Relaxed surfaces of TaNaPd6 (P4/mmm)

Miller indices refer to the conventional cell with roughly a = 4.0 Å, c = 15.8 Å. A slab's termination, or an adsorbate's site, needn't be the most stable one. Unless it was free, the lattice is the bulk crystal's, which may come from another functional.

A (001) slab (2 Na, 12 Pd and 2 Ta atoms), relaxed in r2SCAN with the first 8 atoms held:
16
Lattice="3.9399 0 0 0 3.9399 0 0 0 28.905" pbc="T T F"
Pd 1.97 0 11.622
Pd 0 1.97 11.622
Ta 0 0 13.397
Pd 1.97 1.97 13.55
Pd 1.97 0 15.458
Pd 0 1.97 15.458
Pd 1.97 1.97 17.366
Ta 0 0 17.519
Pd 1.97 0 7.528
Pd 0 1.97 7.528
Na 0 0 9.499
Pd 1.97 1.97 9.574
Pd 1.97 0 19.288
Pd 0 1.97 19.288
Pd 1.97 1.97 21.154
Na 0 0 21.918

A (001) slab (2 Na, 12 Pd and 2 Ta atoms), relaxed in r2SCAN with the first 6 atoms held:
16
Lattice="3.9399 0 0 0 3.9399 0 0 0 28.8573" pbc="T T F"
Na 0 0 11.574
Pd 1.97 1.97 11.676
Pd 1.97 0 13.734
Pd 0 1.97 13.734
Ta 0 0 15.51
Pd 1.97 1.97 15.663
Na 0 0 7.165
Pd 1.97 1.97 7.776
Pd 1.97 0 9.595
Pd 0 1.97 9.595
Pd 1.97 0 17.585
Pd 0 1.97 17.585
Pd 1.97 1.97 19.499
Ta 0 0 19.633
Pd 1.97 0 21.394
Pd 0 1.97 21.394
